Relaxed point defects in Cu2LiAsSe4 (I-4)

Each is one defect in a periodic cell, named by the atoms that it adds and removes. Nearby atoms may have rearranged, and its site needn't be the most stable one. Unless it was free, the lattice is the bulk crystal's, which may come from another functional.

One Li vacancy (As6Cu12Li5Se24, charge -1), loosely relaxed in r2SCAN:
47
Lattice="2.7905 -8.3716 -5.6285 2.7905 8.3716 -5.6285 8.3716 -2.7905 5.6285" pbc="T T T"
As 8.38 0 -8.41
Cu 5.519 -2.714 -8.342
Cu 5.617 2.697 -8.337
Se 7.055 -4.107 -7.026
Se 9.751 -1.415 -7.049
Se 4.103 4.127 -7.026
Se 4.207 -1.217 -6.903
Se 6.967 1.22 -6.941
Cu 2.904 -2.768 -5.67
Cu 8.276 2.738 -5.705
Cu 2.814 -8.366 -5.614
Li 5.578 -5.554 -5.626
Cu 2.774 2.722 -5.577
Cu 8.33 -2.667 -5.549
Se 6.768 -1.359 -4.361
Se 4.282 1.368 -4.359
Se 7.016 -7.028 -4.208
Se 9.686 -4.104 -4.225
Se 12.579 -1.464 -4.173
Se 9.7 1.466 -4.234
Se 6.997 4.13 -4.198
Se 4.163 7.031 -4.174
Se 4.123 -4.192 -4.141
Cu 8.259 -0.073 -2.953
Cu 2.874 0.047 -2.914
As 5.518 2.789 -2.853
Cu 8.376 -5.591 -2.813
As 5.606 -2.823 -2.845
As 11.147 -2.814 -2.778
As 11.169 2.761 -2.827
Se 4.265 -1.392 -1.466
Se 9.759 -1.333 -1.498
Se 1.392 1.336 -1.45
Se 6.902 1.386 -1.481
Se 9.904 -6.924 -1.433
Se 6.917 -4.261 -1.388
Se 9.858 4.215 -1.432
Li 8.402 -8.333 0.01
Li 2.791 -2.785 -0.006
Li 8.391 -2.797 0.009
Cu 5.582 0.008 -0.045
Li 8.356 2.797 -0.004
Se 9.835 -4.274 1.415
Se 6.942 -1.326 1.408
Se 9.833 1.372 1.457
Cu 5.593 -2.804 2.804
As 8.405 -0.013 2.808

One As vacancy (As5Cu12Li6Se24, charge -3), relaxed in r2SCAN:
47
Lattice="2.7905 -8.3716 -5.6285 2.7905 8.3716 -5.6285 8.3716 -2.7905 5.6285" pbc="T T T"
Cu 5.685 -2.847 -8.356
Se 7.09 -4.26 -7.126
Se 4.192 -1.436 -7.072
Se 9.706 -1.424 -7.071
Se 7.084 1.489 -7.01
Se 4.149 4.096 -6.98
Cu 8.192 -2.771 -5.769
Li 5.632 -5.549 -5.704
Cu 13.916 -2.835 -5.597
Cu 2.791 -2.735 -5.602
Li 5.46 0.158 -5.616
Li 5.733 5.474 -5.568
Cu 2.796 2.707 -5.518
Se 7.058 -7.049 -4.287
Se 9.655 -4.071 -4.343
Se 6.978 -1.36 -4.261
Se 4.158 -4.146 -4.23
Se 12.597 -1.432 -4.176
Se 9.693 1.455 -4.22
Se 4.177 6.982 -4.239
Se 4.209 1.559 -4.086
Se 6.891 3.95 -4.075
Cu 8.419 -5.582 -2.91
Cu 2.837 0.132 -2.877
Cu 8.25 5.372 -2.863
As 5.586 -8.358 -2.842
Cu 2.821 -5.558 -2.781
As 5.59 -2.766 -2.846
As 11.142 -2.825 -2.829
Cu 8.314 0.033 -2.767
As 11.194 2.751 -2.8
Se 6.978 -4.204 -1.496
Se 4.224 -1.365 -1.471
Se 9.826 -1.316 -1.455
Se 9.827 -6.89 -1.435
Se 6.916 1.303 -1.399
Se 1.303 1.352 -1.384
Se 9.822 4.155 -1.402
Li 8.369 -8.347 -0.017
Li 8.34 -2.731 0.018
Cu 5.659 -0.076 -0.025
Li 8.299 2.704 -0.032
Cu 5.58 -5.416 0.055
Se 9.839 -4.151 1.45
Se 9.867 1.406 1.424
Se 6.824 -1.456 1.538
As 8.374 -0.011 2.793

One As vacancy (As5Cu12Li6Se24, charge -1), relaxed in r2SCAN:
47
Lattice="2.7905 -8.3716 -5.6285 2.7905 8.3716 -5.6285 8.3716 -2.7905 5.6285" pbc="T T T"
Cu 5.545 -2.807 -8.324
Cu 5.625 2.758 -8.323
Se 9.763 -1.452 -7.123
Se 6.932 -4.133 -7.022
Se 4.169 -1.353 -7.021
Se 7.182 1.491 -6.968
Se 4.245 4.157 -6.919
Cu 8.297 -2.761 -5.776
Li 5.53 -5.564 -5.669
Cu 2.806 -2.742 -5.611
Li 5.361 0.361 -5.503
Cu 2.938 2.701 -5.508
Se 6.973 -1.393 -4.356
Se 7.025 -7.065 -4.318
Se 9.708 -4.115 -4.323
Se 4.113 -4.144 -4.162
Se 9.785 1.45 -4.238
Se 6.906 3.967 -4.152
Se 4.125 6.993 -4.205
Se 12.598 -1.454 -4.126
Se 4.143 1.718 -3.686
Cu 8.416 -5.643 -2.958
Cu 8.3 5.387 -2.978
As 5.623 -2.807 -2.855
Cu 8.301 -0.006 -2.89
As 5.582 -8.382 -2.84
As 11.116 -2.805 -2.821
Cu 2.83 0.005 -2.822
As 11.199 2.722 -2.754
Se 6.661 1.336 -1.912
Se 9.867 -6.913 -1.452
Se 7.04 -4.207 -1.511
Se 4.328 -1.353 -1.439
Se 9.846 -1.293 -1.444
Se 1.224 1.284 -1.353
Se 9.727 4.083 -1.42
Cu 5.817 0.092 -0.151
Li 8.165 2.477 -0.124
Li 8.428 -8.393 -0.032
Li 8.389 -2.733 0.009
Cu 11.023 5.461 0.031
Cu 5.682 -5.357 0.093
Li 2.96 -2.757 0.141
Se 9.884 1.298 1.445
Se 9.818 -4.206 1.466
Se 6.883 -1.372 1.459
As 8.376 -0.052 2.817

One As vacancy (As5Cu12Li6Se24, charge -2, atomic moments summing to 0.8 μB), loosely relaxed in r2SCAN:
47
Lattice="2.7905 -8.3716 -5.6285 2.7905 8.3716 -5.6285 8.3716 -2.7905 5.6285" pbc="T T T"
Cu 5.63 2.78 -8.35
Cu 5.563 -2.795 -8.349
Se 6.966 -4.194 -7.11
Se 9.745 -1.464 -7.117
Se 4.19 -1.367 -7.006
Se 7.164 1.496 -6.981
Se 4.21 4.121 -6.934
Cu 8.244 -2.774 -5.795
Li 5.571 -5.553 -5.681
Cu 2.803 -2.742 -5.601
Li 5.372 0.361 -5.516
Cu 2.873 2.707 -5.49
Se 7.029 -7.062 -4.295
Se 9.671 -4.09 -4.331
Se 6.96 -1.374 -4.348
Se 9.792 1.44 -4.251
Se 4.135 -4.144 -4.187
Se 4.143 6.98 -4.235
Se 12.607 -1.453 -4.129
Se 6.917 3.952 -4.145
Se 4.157 1.728 -3.778
Cu 8.417 -5.62 -2.939
As 5.606 -2.781 -2.855
Cu 8.345 -0.018 -2.888
Cu 8.296 5.362 -2.932
As 5.578 -8.393 -2.84
As 11.138 -2.826 -2.814
Cu 2.799 0.082 -2.831
As 11.217 2.728 -2.773
Se 6.793 1.265 -1.71
Se 7.014 -4.194 -1.512
Se 4.282 -1.345 -1.462
Se 9.847 -1.302 -1.454
Se 9.855 -6.9 -1.446
Se 9.766 4.089 -1.414
Se 1.248 1.317 -1.338
Cu 5.74 0.017 -0.061
Li 8.18 2.563 -0.104
Li 8.43 -8.406 -0.044
Li 8.373 -2.73 0.005
Cu 11.053 5.482 0.025
Cu 5.675 -5.395 0.077
Li 2.957 -2.815 0.097
Se 9.827 1.37 1.43
Se 9.83 -4.176 1.457
Se 6.872 -1.414 1.505
As 8.376 -0.033 2.817

One As vacancy (As5Cu12Li6Se24, charge -4, atomic moments summing to 0.8 μB), relaxed in r2SCAN:
47
Lattice="2.7905 -8.3716 -5.6285 2.7905 8.3716 -5.6285 8.3716 -2.7905 5.6285" pbc="T T T"
Cu 5.689 -2.885 -8.306
Se 7.112 -4.308 -7.12
Se 4.208 -1.423 -7.058
Se 9.688 -1.44 -7.071
Se 7.09 1.492 -7.008
Se 4.131 4.089 -6.971
Cu 8.174 -2.772 -5.755
Li 5.622 -5.528 -5.686
Cu 2.792 -2.729 -5.611
Li 5.468 0.172 -5.602
Li 5.681 5.503 -5.583
Cu 2.776 2.698 -5.506
Se 9.631 -4.088 -4.375
Se 7.053 -7.043 -4.293
Se 6.965 -1.349 -4.256
Se 4.15 -4.135 -4.216
Se 12.604 -1.428 -4.18
Se 9.727 1.426 -4.232
Se 6.91 3.993 -4.17
Se 4.146 6.964 -4.222
Se 4.243 1.601 -4.095
Cu 8.408 -5.569 -2.916
Cu 2.865 0.163 -2.885
Cu 8.249 5.358 -2.859
As 5.574 -8.368 -2.846
Cu 2.816 -5.556 -2.774
As 11.139 -2.836 -2.827
As 5.596 -2.75 -2.842
Cu 8.315 0.045 -2.776
Se 6.982 -4.223 -1.486
Se 4.213 -1.353 -1.466
Se 9.819 -1.315 -1.461
Se 9.82 -6.888 -1.439
Se 1.327 1.341 -1.371
Se 6.938 1.301 -1.377
Se 9.81 4.149 -1.409
Li 8.381 -8.372 -0.035
Li 8.336 -2.727 0.011
Cu 5.65 -0.081 -0.03
Li 8.297 2.704 -0.017
Cu 11.13 5.53 0.025
Cu 5.622 -5.456 0.064
Se 9.855 -4.121 1.444
Se 9.853 1.418 1.437
Se 6.815 -1.467 1.544
As 8.418 -5.617 2.815
As 8.378 -0.011 2.789

One interstitial Se atom (As6Cu12Li6Se25, charge -2), loosely relaxed in r2SCAN:
49
Lattice="2.7905 -8.3716 -5.6285 2.7905 8.3716 -5.6285 8.3716 -2.7905 5.6285" pbc="T T T"
Cu 5.453 -2.605 -8.373
Cu 5.558 2.87 -8.365
As 8.208 0.021 -8.301
Se 6.922 -4.05 -7.224
Se 4.08 4.27 -7.028
Se 4.13 -1.361 -6.902
Se 9.587 -1.418 -6.919
Se 6.854 1.479 -6.884
Cu 8.384 -3.028 -5.65
Li 5.783 -5.575 -5.596
Cu 2.798 -2.835 -5.58
Cu 13.86 -2.758 -5.618
Li 11.156 -0.025 -5.607
Li 5.519 0.04 -5.446
Se 6.909 4.502 -4.47
Se 7.011 -1.582 -4.363
Se 9.693 1.554 -4.373
Se 4.078 1.555 -4.263
Se 4.183 -4.184 -4.185
Se 9.877 -4.211 -4.195
Se 4.031 7.052 -4.168
Se 7.059 -7.223 -4.147
Se 12.59 -1.383 -4.124
Cu 8.462 -0.113 -3.274
As 5.642 2.932 -2.982
Cu 8.406 -5.634 -2.809
As 5.614 -2.791 -2.826
Cu 2.767 0.1 -2.82
As 11.089 2.841 -2.818
As 11.186 -2.769 -2.732
Cu 8.146 5.527 -2.69
Se 6.953 -4.246 -1.459
Se 4.378 -1.195 -1.526
Se 9.84 -6.98 -1.387
Se 9.751 -1.32 -1.438
Se 9.715 4.209 -1.369
Se 1.395 1.359 -1.291
Se 7.766 0.603 -1.142
Se 5.914 2.124 -0.445
Li 2.701 -2.431 -0.191
Cu 5.454 -5.434 -0.005
Li 8.35 -2.772 0.009
Cu 11.088 0.098 -0.042
Li 8.471 2.627 0.046
Cu 5.857 -0.225 0.166
Se 9.804 -4.219 1.452
Se 9.862 1.371 1.592
Se 6.994 -1.562 1.724
As 8.437 -0.031 2.897

One interstitial Se atom (As6Cu12Li6Se25, charge -1, atomic moments summing to 0.7 μB), loosely relaxed in r2SCAN:
49
Lattice="2.7905 -8.3716 -5.6285 2.7905 8.3716 -5.6285 8.3716 -2.7905 5.6285" pbc="T T T"
Cu 5.455 -2.566 -8.404
Cu 5.551 2.837 -8.383
As 8.277 0.014 -8.312
Se 6.866 -3.951 -7.152
Se 4.08 4.238 -7.037
Se 4.111 -1.37 -6.918
Se 9.644 -1.417 -6.935
Se 6.914 1.477 -6.935
Li 5.752 -5.551 -5.589
Cu 8.395 -2.947 -5.622
Cu 2.781 -2.831 -5.565
Cu 13.881 -2.767 -5.627
Li 11.156 -0.013 -5.59
Li 5.523 0.067 -5.494
Se 9.69 1.55 -4.351
Se 6.962 4.419 -4.381
Se 6.971 -1.554 -4.339
Se 7.032 -7.206 -4.186
Se 4.167 -4.182 -4.177
Se 9.839 -4.183 -4.179
Se 4.048 1.52 -4.231
Se 4.072 7.086 -4.17
Se 12.588 -1.411 -4.145
Cu 8.505 -0.159 -3.271
As 5.437 3.03 -2.947
Cu 8.385 -5.653 -2.836
As 5.595 -2.8 -2.816
As 11.194 -2.789 -2.758
Cu 2.755 0.057 -2.783
As 11.09 2.823 -2.806
Cu 8.214 5.531 -2.695
Se 6.967 -4.225 -1.462
Se 4.367 -1.243 -1.482
Se 9.829 -6.968 -1.379
Se 9.816 -1.365 -1.45
Se 9.738 4.193 -1.358
Se 1.39 1.383 -1.288
Se 7.78 0.59 -1.165
Se 5.941 2.097 -0.657
Li 2.716 -2.521 -0.135
Cu 5.48 -5.431 -0.031
Li 8.364 -2.763 0.02
Cu 11.08 0.083 -0.012
Li 8.427 2.648 0.045
Cu 5.852 -0.214 0.162
Se 9.79 -4.232 1.468
Se 9.847 1.387 1.585
Se 7.016 -1.529 1.718
As 8.432 -0.013 2.915

One interstitial As atom (As7Cu12Li6Se24, charge +3), loosely relaxed in r2SCAN:
49
Lattice="2.7905 -8.3716 -5.6285 2.7905 8.3716 -5.6285 8.3716 -2.7905 5.6285" pbc="T T T"
Cu 5.522 2.761 -8.466
Cu 5.747 -2.584 -8.355
Se 7.029 -4.077 -7.067
Se 4.137 -1.454 -7.066
Se 7.018 1.396 -7.108
Se 3.972 4.069 -7.094
Se 9.759 -1.36 -7.007
Cu 8.266 2.821 -5.658
Cu 8.432 -2.769 -5.642
Cu 2.791 -2.735 -5.561
Li 5.552 0.036 -5.598
Li 5.659 -5.457 -5.498
Li 11.169 0.043 -5.491
Se 12.695 -1.543 -4.3
Se 3.988 1.557 -4.312
Se 6.882 4.226 -4.327
Se 4.232 6.996 -4.269
Se 7.038 -7.054 -4.194
Se 9.703 -4.201 -4.223
Se 7.042 -1.437 -4.207
Se 9.595 1.481 -4.206
Se 4.13 -4.084 -4.139
As 11.283 -2.921 -2.987
As 5.394 2.935 -3.005
As 11.113 2.761 -2.862
As 5.604 -8.373 -2.811
Cu 8.354 -5.61 -2.792
As 5.617 -2.787 -2.808
Cu 2.842 0.059 -2.775
Cu 8.302 0.021 -2.739
Cu 8.14 5.409 -2.679
Se 9.81 -1.533 -1.458
Se 9.873 4.245 -1.462
Se 6.894 -4.236 -1.418
Se 4.384 -1.276 -1.438
Se 6.816 1.548 -1.444
Se 9.794 -6.874 -1.296
Se 1.478 1.457 -1.316
Li 2.732 -2.74 -0.325
As 8.284 -0.045 -0.179
Cu 0.159 -0.05 -0.095
Cu 10.826 0.122 0.04
Li 8.409 2.896 -0.049
Li 8.327 -2.926 0.084
Cu 5.748 -0.058 0.147
Se 9.83 -4.222 1.523
Se 6.919 -1.46 1.694
Se 9.763 1.541 1.655
As 8.384 0.052 3.088

Se in place of one Li atom (As6Cu12Li5Se25, charge +1), loosely relaxed in r2SCAN:
48
Lattice="2.7905 -8.3716 -5.6285 2.7905 8.3716 -5.6285 8.3716 -2.7905 5.6285" pbc="T T T"
Cu 5.833 -2.871 -8.558
Cu 5.487 2.57 -8.247
Se 4.162 -1.866 -7.176
Se 9.836 -1.389 -7.122
Se 7.079 -4.135 -6.973
Se 4.105 4.134 -6.988
Se 6.938 1.157 -6.903
Cu 8.363 -2.585 -5.729
Cu 8.172 2.705 -5.667
Li 5.611 -5.621 -5.591
Cu 2.907 -3.062 -5.392
Se 4.519 -1.04 -5.077
Se 7.026 -1.136 -4.482
Se 12.521 -1.335 -4.289
Se 4.188 7.099 -4.265
Se 7.072 -7.05 -4.166
Se 9.56 -3.951 -4.185
Se 9.688 1.522 -4.223
Se 4.18 1.638 -4.207
Se 7.032 4.194 -4.178
Se 4.202 -4.446 -3.917
As 11.087 -2.655 -2.864
Cu 2.875 -0.011 -2.895
Cu 8.249 0.146 -2.894
As 5.619 -8.385 -2.805
Cu 8.381 -5.56 -2.774
As 11.138 2.744 -2.752
As 5.614 2.901 -2.767
As 5.669 -2.95 -2.748
Se 4.311 -1.412 -1.469
Se 9.687 -1.245 -1.509
Se 1.406 1.363 -1.467
Se 9.885 -6.935 -1.429
Se 6.91 1.452 -1.384
Se 9.877 4.243 -1.396
Se 6.915 -4.332 -1.269
Cu 11.155 -11.053 0.006
Li 8.324 -8.234 -0.035
Li 2.815 -2.769 -0.019
Li 8.455 -2.823 -0.006
Cu 5.606 -0.029 -0.033
Cu 10.997 0.053 0
Li 8.265 2.964 0.068
Se 7.019 -1.327 1.391
Se 9.766 1.457 1.434
Se 9.806 -4.365 1.452
Cu 5.692 -2.797 2.775
As 8.418 -0.006 2.816

Se in place of one Li atom (As6Cu12Li5Se25, charge +3), loosely relaxed in r2SCAN:
48
Lattice="2.7905 -8.3716 -5.6285 2.7905 8.3716 -5.6285 8.3716 -2.7905 5.6285" pbc="T T T"
Cu 5.513 2.807 -8.479
Cu 5.63 -2.786 -8.447
Se 7.088 -4.155 -7.066
Se 4.079 -1.604 -7.07
Se 9.776 -1.374 -7.082
Se 7.049 1.575 -7.105
Se 4.106 4.183 -7.052
Cu 8.461 -2.784 -5.72
Se 5.475 0.133 -5.707
Cu 2.811 -8.31 -5.64
Li 5.658 -5.588 -5.636
Cu 2.798 -2.841 -5.512
Cu 8.309 2.785 -5.476
Se 12.568 -1.398 -4.265
Se 7.072 -7.079 -4.243
Se 4.185 -4.202 -4.201
Se 9.703 1.407 -4.164
Se 3.884 1.497 -4.181
Se 6.964 4.197 -4.164
Se 4.134 7.051 -4.231
Se 9.658 -4.102 -4.144
Se 7.171 -1.581 -4.141
As 5.649 -8.432 -2.899
As 11.124 -2.723 -2.873
Cu 8.373 -5.654 -2.811
As 5.59 -2.91 -2.768
Cu 2.745 -0.094 -2.799
Cu 8.337 -0.036 -2.771
As 5.638 2.805 -2.77
As 11.101 2.771 -2.781
Se 9.923 -6.905 -1.47
Se 4.302 -1.39 -1.464
Se 6.884 -4.373 -1.399
Se 9.794 -1.418 -1.398
Se 1.393 1.379 -1.432
Se 6.971 1.383 -1.382
Se 9.841 4.247 -1.404
Cu 5.65 -0.037 -0.051
Cu 11.062 0.054 -0.078
Li 8.384 -8.24 -0.046
Li 8.31 -2.879 -0.007
Li 2.776 -2.752 -0.035
Li 8.356 2.889 0.049
Se 9.729 -4.295 1.443
Se 6.965 -1.346 1.419
Se 9.814 1.391 1.432
Cu 5.638 -2.802 2.812
As 8.42 -0.021 2.792

Se in place of one Li atom (As6Cu12Li5Se25, charge -1), loosely relaxed in r2SCAN:
48
Lattice="2.7905 -8.3716 -5.6285 2.7905 8.3716 -5.6285 8.3716 -2.7905 5.6285" pbc="T T T"
Cu 5.761 -2.882 -8.626
Cu 5.374 2.544 -8.248
Se 9.799 -1.378 -7.179
Se 7.031 -4.091 -6.991
Se 4.096 4.164 -6.968
Se 6.941 1.281 -6.936
Se 4.317 -2.315 -6.781
Cu 8.386 -2.63 -5.723
Cu 8.274 2.759 -5.704
Li 5.531 -5.551 -5.617
Cu 2.688 -3.361 -5.376
Se 4.884 -0.894 -5.046
Se 7.299 -0.938 -4.562
Se 7.011 -7.024 -4.266
Se 4.127 7.103 -4.25
Se 9.609 -3.961 -4.187
Se 12.403 -1.442 -4.226
Se 9.755 1.576 -4.228
Se 7.056 4.196 -4.206
Se 4.233 1.692 -4.088
Se 4.082 -4.534 -3.916
As 5.544 -2.827 -2.964
Cu 8.258 -5.484 -2.875
As 5.583 -8.326 -2.827
Cu 2.885 0.02 -2.797
Cu 8.347 0.24 -2.819
As 11.149 -2.836 -2.691
As 5.671 2.935 -2.693
Se 9.71 -6.957 -1.535
Se 9.738 -1.273 -1.527
Se 1.351 1.378 -1.45
Se 6.849 -4.208 -1.395
Se 4.268 -1.43 -1.426
Se 9.853 4.273 -1.427
Se 6.956 1.433 -1.32
Li 8.472 -2.853 -0.067
Cu 11.108 -11.056 0.025
Li 8.306 -8.309 -0.017
Li 2.799 -2.745 0.025
Cu 5.593 -0.056 -0.03
Cu 11.068 -0.004 0.023
Li 8.307 2.964 0.092
Se 7.038 -1.361 1.327
Se 9.916 -4.33 1.421
Se 9.739 1.412 1.412
Cu 5.689 -2.766 2.728
As 8.418 -5.543 2.846
As 8.359 -0.008 2.803

Se in place of one Li atom (As6Cu12Li5Se25, charge -3), relaxed in r2SCAN:
48
Lattice="2.7905 -8.3716 -5.6285 2.7905 8.3716 -5.6285 8.3716 -2.7905 5.6285" pbc="T T T"
Cu 5.588 -0.051 -11.172
Cu 5.437 2.782 -8.551
Se 4.708 -1.92 -7.072
Se 9.774 -1.357 -7.096
Se 4.091 4.146 -7.148
Se 6.684 -3.699 -7.032
Se 6.504 1.592 -6.794
Li 5.713 -5.575 -5.658
Se 4.876 0.312 -5.73
Li 5.692 5.342 -5.701
Cu 3.036 -2.872 -5.622
Cu 8.259 -2.534 -5.637
Cu 8.168 2.594 -5.374
Se 4.489 7.081 -4.481
Se 7.236 -7.082 -4.369
Se 9.54 -3.968 -4.21
Se 12.489 -1.548 -4.193
Se 9.755 1.302 -4.241
Se 4.245 -4.327 -4.103
Se 6.813 -1.431 -4.113
Se 6.995 4.154 -4.001
Se 3.907 1.865 -3.852
Cu 3.003 5.595 -3.453
As 5.693 -8.221 -2.866
Cu 8.343 -0.125 -2.906
Cu 8.372 -5.597 -2.834
As 5.696 -2.971 -2.707
As 11.121 -2.921 -2.682
Cu 2.855 -0.041 -2.734
As 5.596 2.957 -2.437
Se 9.953 -6.901 -1.478
Se 9.735 -1.351 -1.453
Se 7.067 1.294 -1.488
Se 4.315 -1.505 -1.391
Se 9.829 4.221 -1.385
Se 1.361 1.318 -1.342
Se 6.858 -4.559 -1.226
Li 8.496 -8.365 -0.074
Cu 5.771 -0.148 -0.097
Cu 11.037 0.126 -0.08
Li 8.423 -2.937 -0.033
Li 8.111 2.974 -0.041
Se 9.658 1.522 1.214
Se 10.023 -4.247 1.352
Se 7.053 -1.428 1.45
As 8.355 -5.558 2.756
As 8.485 0.012 2.781
Cu 5.652 -2.761 2.885

Se in place of one Li atom (As6Cu12Li5Se25, charge +2, atomic moments summing to 0.8 μB), loosely relaxed in r2SCAN:
48
Lattice="2.7905 -8.3716 -5.6285 2.7905 8.3716 -5.6285 8.3716 -2.7905 5.6285" pbc="T T T"
Cu 5.693 -2.861 -8.526
Se 7.072 1.573 -7.303
Se 4.091 -1.548 -7.225
Se 4.111 4.135 -7.084
Se 7.048 -4.132 -7.006
Se 9.776 -1.434 -7.009
Se 5.354 0.28 -6.141
Li 5.67 -5.613 -5.578
Cu 2.854 -2.74 -5.559
Cu 8.333 -2.718 -5.609
Li 5.559 5.524 -5.642
Cu 8.246 2.695 -5.529
Se 12.552 -1.439 -4.307
Se 7.126 -7.099 -4.224
Se 4.222 -4.126 -4.238
Se 9.612 -4.096 -4.17
Se 9.677 1.373 -4.173
Se 4.186 7.033 -4.247
Se 7.008 -1.486 -4.079
Se 6.954 4.121 -4.138
Se 3.977 1.527 -4.035
Cu 2.682 -5.489 -2.99
As 5.728 -8.482 -2.896
As 11.051 -2.704 -2.899
Cu 8.371 -5.632 -2.777
As 11.125 2.746 -2.819
Cu 8.389 5.511 -2.776
As 5.622 -2.89 -2.732
Cu 2.79 -0.103 -2.732
Cu 8.324 -0.037 -2.728
As 5.582 2.786 -2.707
Se 9.948 -6.879 -1.443
Se 4.293 -1.442 -1.386
Se 1.4 1.391 -1.399
Se 9.886 4.216 -1.413
Se 6.881 -4.385 -1.341
Se 9.817 -1.375 -1.35
Se 6.966 1.406 -1.326
Li 8.398 -8.236 -0.055
Li 8.327 -2.861 0.003
Cu 5.691 -0.086 -0.035
Cu 0.055 0.037 -0.014
Cu 11.134 0.058 0.017
Li 8.347 2.932 0.049
Se 9.769 1.394 1.403
Se 9.778 -4.259 1.454
Se 6.965 -1.383 1.482
As 8.421 -0.018 2.812

Se in place of one Li atom (As6Cu12Li5Se25, charge -2, atomic moments summing to 0.8 μB), loosely relaxed in r2SCAN:
48
Lattice="2.7905 -8.3716 -5.6285 2.7905 8.3716 -5.6285 8.3716 -2.7905 5.6285" pbc="T T T"
Cu 5.558 0.015 -11.206
Cu 5.719 -2.647 -8.945
Cu 5.475 2.541 -8.22
Se 9.814 -1.377 -7.183
Se 4.14 4.18 -7.068
Se 6.659 -3.715 -6.978
Se 4.643 -2.076 -6.834
Se 6.614 1.006 -6.754
Cu 8.346 -2.585 -5.73
Li 5.633 -5.561 -5.638
Cu 8.065 2.529 -5.636
Cu 2.941 -3.092 -5.497
Se 4.702 0.116 -5.367
Se 7.234 -7.039 -4.419
Se 4.415 7.156 -4.409
Se 9.751 1.403 -4.325
Se 9.544 -3.967 -4.171
Se 7.032 4.149 -4.177
Se 12.496 -1.528 -4.142
Se 7.061 -1.428 -4.122
Se 4.144 -4.478 -3.966
Se 3.914 1.967 -3.887
As 5.727 -8.186 -2.882
Cu 8.446 -0.022 -2.887
Cu 8.343 -5.601 -2.821
As 5.641 -2.963 -2.797
Cu 2.813 0.019 -2.808
As 11.125 -2.905 -2.666
As 5.668 3.049 -2.518
Se 9.876 -6.945 -1.483
Se 4.375 -1.374 -1.509
Se 7.113 1.398 -1.511
Se 9.896 4.253 -1.478
Se 9.759 -1.333 -1.418
Se 1.323 1.37 -1.403
Se 6.814 -4.473 -1.291
Cu 5.815 -0.05 -0.154
Li 8.46 -8.411 -0.051
Li 8.434 -2.947 -0.054
Li 2.934 -2.815 -0.093
Cu 10.989 0.196 -0.091
Li 8.179 3.06 -0.05
Se 9.662 1.589 1.267
Se 9.975 -4.317 1.366
Se 7.076 -1.38 1.361
As 8.402 -5.601 2.744
Cu 5.677 -2.78 2.74
As 8.442 0.045 2.742

Se in place of one Cu atom (As6Cu11Li6Se25, charge +1), loosely relaxed in r2SCAN:
48
Lattice="2.7905 -8.3716 -5.6285 2.7905 8.3716 -5.6285 8.3716 -2.7905 5.6285" pbc="T T T"
Cu 5.576 -2.921 -8.393
As 8.467 -0.161 -8.387
Se 7.14 1.302 -7.198
Se 7.009 -4.245 -6.981
Se 9.79 -1.553 -6.996
Se 4.144 -1.483 -7.035
Se 3.943 4.69 -6.875
Li 5.642 0.02 -5.684
Cu 8.402 2.645 -5.704
Cu 2.884 2.888 -5.686
Cu 8.374 -2.871 -5.613
Li 11.267 -0.162 -5.548
Li 5.412 -5.595 -5.45
Se 12.547 -1.867 -4.334
Se 9.772 1.354 -4.292
Se 4.195 1.477 -4.286
Se 6.967 -7.074 -4.172
Se 9.609 -4.277 -4.154
Se 7.045 -1.458 -4.228
Se 7.081 4.012 -4.206
Se 3.939 -3.904 -4.14
Se 4.237 6.874 -4.137
As 11.129 -2.965 -2.858
Cu 2.821 0.066 -2.892
Cu 8.389 -0.001 -2.846
As 5.588 2.757 -2.799
Cu 8.287 -5.669 -2.739
Se 2.395 -5.035 -2.744
As 5.683 -2.721 -2.718
Se 9.975 -1.298 -1.529
Se 4.308 -1.245 -1.475
Se 9.751 4.318 -1.452
Se 9.788 -7.069 -1.413
Se 1.392 1.337 -1.419
Se 6.963 1.362 -1.434
Se 6.946 -4.197 -1.314
Cu 10.951 -5.488 -0.138
Li 8.43 -2.611 -0.102
Cu 0.208 -0.203 -0.056
Cu 5.605 0.048 0.032
Li 8.357 2.823 0.011
Li 3.111 -2.657 0.136
Se 9.745 -4.116 1.379
Se 6.939 -1.346 1.402
Se 9.783 1.322 1.406
As 8.167 -5.391 2.666
Cu 5.539 -2.786 2.74
As 8.38 -0.058 2.812

Li in place of one Se atom (As6Cu12Li7Se23, charge +1), loosely relaxed in r2SCAN:
48
Lattice="2.7905 -8.3716 -5.6285 2.7905 8.3716 -5.6285 8.3716 -2.7905 5.6285" pbc="T T T"
Cu 5.582 -2.748 -8.434
As 8.358 0 -8.399
Cu 5.596 2.775 -8.398
Se 7.047 -4.048 -7.057
Se 4.145 -1.428 -7.023
Se 9.791 -1.365 -7.046
Se 7.09 1.472 -7.003
Se 4.192 4.206 -7.015
Cu 8.416 -2.683 -5.661
Li 5.45 0.174 -5.688
Li 5.649 -5.519 -5.634
Cu 2.82 -2.795 -5.581
Cu 13.882 -2.785 -5.635
Cu 2.794 2.892 -5.629
Se 7.008 -7.023 -4.186
Se 4.181 -4.149 -4.168
Se 9.688 -4.095 -4.245
Se 12.586 -1.424 -4.168
Se 6.976 -1.33 -4.249
Se 9.681 1.552 -4.19
Se 6.93 4.307 -4.237
Se 4.109 7.085 -4.182
Se 4.209 1.653 -4.095
Cu 8.8 -0.359 -3.18
Cu 8.439 -5.614 -2.843
As 5.657 -2.863 -2.8
As 11.201 -2.832 -2.811
Cu 2.787 0.129 -2.796
As 11.193 2.803 -2.758
Li 5.858 0.32 -2.686
As 5.757 2.925 -2.653
Se 9.865 -6.936 -1.409
Se 6.99 -4.253 -1.412
Se 9.917 -1.379 -1.396
Se 4.366 -1.238 -1.44
Se 9.775 4.17 -1.382
Se 1.36 1.387 -1.32
Cu 5.53 -5.441 0.049
Li 8.489 -2.849 -0.023
Li 2.771 -2.591 -0.04
Li 8.286 2.71 0.015
Li 8.373 -8.289 0.067
Cu 5.36 -0.422 0.483
Se 9.801 1.379 1.447
Se 9.864 -4.229 1.504
Se 7.122 -1.444 1.489
Cu 5.6 -2.776 2.825
As 8.439 0.004 2.88
